Relaxed structures from a DFT study of atomic H adsorbed on Ru(0001) precovered with 6.9 CH3 per nm²

They can include metastable forms and reference structures, such as a clean host or a free molecule. Learned potentials proposed many of the starting structures, and made any amorphous part.

A slab (C7H22Ru64), relaxed in rev-vdW-DF2 with the first 32 atoms held:
93
Lattice="10.8425 0 0 -5.4212 9.3898 0 0 0 22.5" pbc="T T F"
Ru 0 1.565 6
Ru 2.711 1.565 6
Ru 5.421 1.565 6
Ru 8.132 1.565 6
Ru -1.355 3.912 6
Ru 1.355 3.912 6
Ru 4.066 3.912 6
Ru 6.777 3.912 6
Ru -2.711 6.26 6
Ru 0 6.26 6
Ru 2.711 6.26 6
Ru 5.421 6.26 6
Ru -4.066 8.607 6
Ru -1.355 8.607 6
Ru 1.355 8.607 6
Ru 4.066 8.607 6
Ru 1.355 0.783 8.138
Ru 4.066 0.783 8.138
Ru 6.777 0.783 8.138
Ru 9.487 0.783 8.138
Ru 0 3.13 8.138
Ru 2.711 3.13 8.138
Ru 5.421 3.13 8.138
Ru 8.132 3.13 8.138
Ru -1.355 5.477 8.138
Ru 1.355 5.477 8.138
Ru 4.066 5.477 8.138
Ru 6.777 5.477 8.138
Ru -2.711 7.825 8.138
Ru 0 7.825 8.138
Ru 2.711 7.825 8.138
Ru 5.421 7.825 8.138
Ru -0.007 1.554 10.266
Ru 2.721 1.561 10.253
Ru 5.421 1.573 10.265
Ru 8.149 1.556 10.267
Ru -1.349 3.91 10.258
Ru 1.355 3.925 10.271
Ru 4.087 3.905 10.26
Ru 6.774 3.894 10.262
Ru 0.008 6.248 10.255
Ru -2.691 6.263 10.27
Ru 2.715 6.258 10.255
Ru 5.423 6.26 10.263
Ru -4.069 8.598 10.263
Ru -1.356 8.595 10.276
Ru 1.366 8.599 10.264
Ru 4.073 8.615 10.259
Ru 4.094 0.749 12.329
Ru 1.369 0.837 12.313
Ru 6.755 0.762 12.308
Ru 0.038 3.105 12.328
Ru 2.688 3.118 12.307
Ru 8.146 3.147 12.318
Ru 6.81 5.44 12.295
Ru 4.041 5.488 12.325
Ru 2.743 7.795 12.336
Ru 9.463 0.772 12.39
Ru 5.392 3.141 12.375
Ru -1.403 5.437 12.361
Ru 1.411 5.501 12.379
Ru -2.759 7.837 12.354
Ru 5.492 7.829 12.354
Ru 0.001 7.88 12.353
H -0.024 6.244 13.326
C 1.366 2.387 14.05
C -2.677 4.651 14.065
C 2.811 6.26 14.086
C -0.018 9.383 14.062
C -4.239 7.792 14.236
H -3.093 7.74 14.328
H 4.491 0.539 14.435
H 6.278 0.584 14.436
H 8.137 3.584 14.417
C 9.257 0.779 14.538
H 1.377 1.382 14.53
H 0.454 2.909 14.452
H 2.241 2.945 14.47
C 5.259 3.231 14.522
H 7.226 5.11 14.452
H 3.751 5.789 14.475
H 2.809 7.308 14.484
H -1.842 5.128 14.622
H 1.969 5.731 14.59
H -0.006 8.418 14.614
H 6.272 6.911 14.808
H -4.501 8.696 14.802
H 8.378 0.222 14.895
H 9.183 1.806 14.928
H 4.363 2.725 14.912
H 6.144 2.73 14.946
H 5.247 4.267 14.897
H 10.147 0.308 14.978

A slab (C7H22Ru64), relaxed in rev-vdW-DF2 with the first 32 atoms held:
93
Lattice="10.8425 0 0 -5.4212 9.3898 0 0 0 22.5" pbc="T T F"
Ru 0 1.565 6
Ru 2.711 1.565 6
Ru 5.421 1.565 6
Ru 8.132 1.565 6
Ru -1.355 3.912 6
Ru 1.355 3.912 6
Ru 4.066 3.912 6
Ru 6.777 3.912 6
Ru -2.711 6.26 6
Ru 0 6.26 6
Ru 2.711 6.26 6
Ru 5.421 6.26 6
Ru -4.066 8.607 6
Ru -1.355 8.607 6
Ru 1.355 8.607 6
Ru 4.066 8.607 6
Ru 1.355 0.783 8.138
Ru 4.066 0.783 8.138
Ru 6.777 0.783 8.138
Ru 9.487 0.783 8.138
Ru 0 3.13 8.138
Ru 2.711 3.13 8.138
Ru 5.421 3.13 8.138
Ru 8.132 3.13 8.138
Ru -1.355 5.477 8.138
Ru 1.355 5.477 8.138
Ru 4.066 5.477 8.138
Ru 6.777 5.477 8.138
Ru -2.711 7.825 8.138
Ru 0 7.825 8.138
Ru 2.711 7.825 8.138
Ru 5.421 7.825 8.138
Ru 0.003 6.257 10.239
Ru 0.003 1.574 10.282
Ru 2.712 1.559 10.26
Ru 5.426 1.578 10.265
Ru 8.144 1.565 10.258
Ru -1.335 3.908 10.259
Ru 1.347 3.911 10.268
Ru 4.088 3.899 10.264
Ru 6.765 3.9 10.267
Ru -2.699 6.267 10.259
Ru 2.708 6.265 10.266
Ru 5.431 6.262 10.256
Ru -4.049 8.595 10.283
Ru -1.355 8.594 10.265
Ru 1.364 8.594 10.262
Ru 4.068 8.603 10.255
Ru 9.494 0.74 12.332
Ru 1.356 0.78 12.308
Ru 4.098 0.756 12.324
Ru 6.751 0.76 12.314
Ru 2.707 3.163 12.317
Ru 8.143 3.165 12.315
Ru 4.035 5.46 12.313
Ru 6.817 5.465 12.318
Ru 2.749 7.842 12.347
Ru 5.391 7.845 12.33
Ru 0.008 7.878 12.347
Ru 0.003 3.076 12.385
Ru 5.424 3.128 12.395
Ru -1.403 5.45 12.35
Ru 1.412 5.455 12.353
Ru -2.747 7.848 12.386
H 0.006 6.247 13.317
C -2.679 4.72 14.045
C 2.708 4.745 14.049
C 0.039 9.362 14.049
C 4.037 8.585 14.091
H 4.564 0.531 14.431
H 6.359 0.541 14.416
H 2.741 3.688 14.426
H 8.123 3.659 14.413
H 3.652 5.236 14.415
H 7.223 5.213 14.413
H 9.446 0.221 14.53
C 0.069 2.734 14.506
C 5.424 3.134 14.544
C -3.034 8.103 14.499
H 3.13 8.066 14.502
H 4.915 8.06 14.533
H -1.849 5.202 14.605
H 1.88 5.239 14.603
H 0.051 8.395 14.596
H 0.869 2.041 14.826
H -3.256 9.139 14.813
H -0.886 2.35 14.895
H 4.535 2.62 14.939
H 6.315 2.62 14.935
H 5.427 4.161 14.938
H -3.833 7.454 14.889
H 0.262 3.713 14.973
H -2.084 7.803 14.973

A slab (C7H22Ru64), relaxed in rev-vdW-DF2 with the first 32 atoms held:
93
Lattice="10.8425 0 0 -5.4212 9.3898 0 0 0 22.5" pbc="T T F"
Ru 0 1.565 6
Ru 2.711 1.565 6
Ru 5.421 1.565 6
Ru 8.132 1.565 6
Ru -1.355 3.912 6
Ru 1.355 3.912 6
Ru 4.066 3.912 6
Ru 6.777 3.912 6
Ru -2.711 6.26 6
Ru 0 6.26 6
Ru 2.711 6.26 6
Ru 5.421 6.26 6
Ru -4.066 8.607 6
Ru -1.355 8.607 6
Ru 1.355 8.607 6
Ru 4.066 8.607 6
Ru 1.355 0.783 8.138
Ru 4.066 0.783 8.138
Ru 6.777 0.783 8.138
Ru 9.487 0.783 8.138
Ru 0 3.13 8.138
Ru 2.711 3.13 8.138
Ru 5.421 3.13 8.138
Ru 8.132 3.13 8.138
Ru -1.355 5.477 8.138
Ru 1.355 5.477 8.138
Ru 4.066 5.477 8.138
Ru 6.777 5.477 8.138
Ru -2.711 7.825 8.138
Ru 0 7.825 8.138
Ru 2.711 7.825 8.138
Ru 5.421 7.825 8.138
Ru -0.01 1.558 10.267
Ru 2.719 1.562 10.252
Ru 5.422 1.576 10.264
Ru 8.148 1.553 10.265
Ru -1.352 3.909 10.255
Ru 1.352 3.925 10.27
Ru 4.086 3.908 10.262
Ru 6.771 3.895 10.26
Ru 0.005 6.246 10.255
Ru -2.694 6.271 10.271
Ru 2.712 6.257 10.255
Ru 5.422 6.255 10.264
Ru -4.05 8.598 10.264
Ru -1.356 8.597 10.252
Ru 1.368 8.6 10.263
Ru 4.071 8.615 10.284
Ru 4.086 0.743 12.325
Ru 1.365 0.837 12.308
Ru 6.75 0.758 12.311
Ru 0.033 3.111 12.328
Ru 2.682 3.118 12.304
Ru 8.14 3.146 12.314
Ru 6.812 5.435 12.299
Ru 4.033 5.485 12.326
Ru 2.724 7.794 12.339
Ru 5.466 7.84 12.334
Ru -0.017 7.88 12.346
Ru 9.46 0.774 12.388
Ru 5.385 3.14 12.376
Ru -1.412 5.44 12.363
Ru 1.406 5.498 12.378
Ru -2.782 7.839 12.377
H -0.033 6.246 13.321
C 1.357 2.415 14.052
C 8.142 4.627 14.054
C 2.787 6.244 14.089
C -0.03 9.373 14.056
H 5.834 7.763 14.325
C -3.869 7.874 14.255
H 4.481 0.537 14.423
H 6.273 0.569 14.43
H 0.446 2.955 14.437
H 8.13 3.562 14.416
H 7.188 5.073 14.43
C 9.326 0.729 14.542
H 1.342 1.418 14.542
H 2.231 2.969 14.478
C 5.239 3.22 14.523
H 3.731 5.783 14.479
H 2.771 7.292 14.487
H -1.875 5.128 14.606
H 1.952 5.706 14.595
H -0.028 8.411 14.611
H -3.657 8.808 14.797
H 8.45 0.173 14.91
H 9.265 1.753 14.942
H 4.345 2.707 14.91
H 6.126 2.721 14.946
H 5.221 4.254 14.9
H -3.506 7.03 14.86
H 10.226 0.251 14.957

A slab (C7H22Ru64), relaxed in rev-vdW-DF2 with the first 32 atoms held:
93
Lattice="10.8425 0 0 -5.4212 9.3898 0 0 0 22.5" pbc="T T F"
Ru 0 1.565 6
Ru 2.711 1.565 6
Ru 5.421 1.565 6
Ru 8.132 1.565 6
Ru -1.355 3.912 6
Ru 1.355 3.912 6
Ru 4.066 3.912 6
Ru 6.777 3.912 6
Ru -2.711 6.26 6
Ru 0 6.26 6
Ru 2.711 6.26 6
Ru 5.421 6.26 6
Ru -4.066 8.607 6
Ru -1.355 8.607 6
Ru 1.355 8.607 6
Ru 4.066 8.607 6
Ru 1.355 0.783 8.138
Ru 4.066 0.783 8.138
Ru 6.777 0.783 8.138
Ru 9.487 0.783 8.138
Ru 0 3.13 8.138
Ru 2.711 3.13 8.138
Ru 5.421 3.13 8.138
Ru 8.132 3.13 8.138
Ru -1.355 5.477 8.138
Ru 1.355 5.477 8.138
Ru 4.066 5.477 8.138
Ru 6.777 5.477 8.138
Ru -2.711 7.825 8.138
Ru 0 7.825 8.138
Ru 2.711 7.825 8.138
Ru 5.421 7.825 8.138
Ru 0.008 1.562 10.245
Ru 2.71 1.55 10.281
Ru 5.436 1.552 10.261
Ru 8.124 1.554 10.278
Ru -1.35 3.909 10.267
Ru 1.354 3.919 10.264
Ru 4.07 3.914 10.253
Ru 6.783 3.92 10.264
Ru 2.703 6.248 10.269
Ru -2.719 6.256 10.261
Ru 0.024 6.251 10.266
Ru 5.447 6.253 10.257
Ru -4.051 8.612 10.258
Ru -1.35 8.604 10.273
Ru 1.358 8.613 10.257
Ru 4.071 8.611 10.259
Ru 9.523 0.806 12.335
Ru 0.006 3.091 12.332
Ru 2.744 3.126 12.319
Ru 5.395 3.11 12.311
Ru 8.125 3.131 12.305
Ru -1.347 5.516 12.313
Ru 4.08 5.528 12.314
Ru -0.009 7.811 12.33
Ru 2.749 7.811 12.313
Ru 5.397 7.796 12.318
Ru 1.307 0.793 12.373
Ru 4.085 0.832 12.359
Ru 6.807 0.77 12.374
Ru 1.368 5.437 12.385
Ru 6.783 5.426 12.381
Ru -2.665 7.786 12.368
H -2.77 9.375 13.341
C -1.324 7.041 14.045
C 4.111 7.076 14.039
C -0.048 1.599 14.098
C 4.082 2.394 14.062
H -1.254 5.988 14.428
H -0.394 7.567 14.41
C 7.011 0.854 14.517
H 9.881 1.108 14.514
H 4.099 1.389 14.546
H -0.077 2.655 14.474
H 3.159 2.9 14.453
H 4.953 2.947 14.488
C 6.894 5.078 14.502
C 1.401 5.306 14.535
H 4.118 6.043 14.467
H 3.215 7.587 14.473
H 5.012 7.588 14.472
H 0.821 1.114 14.596
H -2.168 7.511 14.595
H 7.689 4.368 14.799
H 7.845 0.247 14.898
H 7.16 1.891 14.864
H 5.945 4.708 14.917
H 0.528 4.763 14.927
H 2.306 4.807 14.914
H 1.382 6.327 14.947
H 6.082 0.469 14.967
H 7.118 6.048 14.975
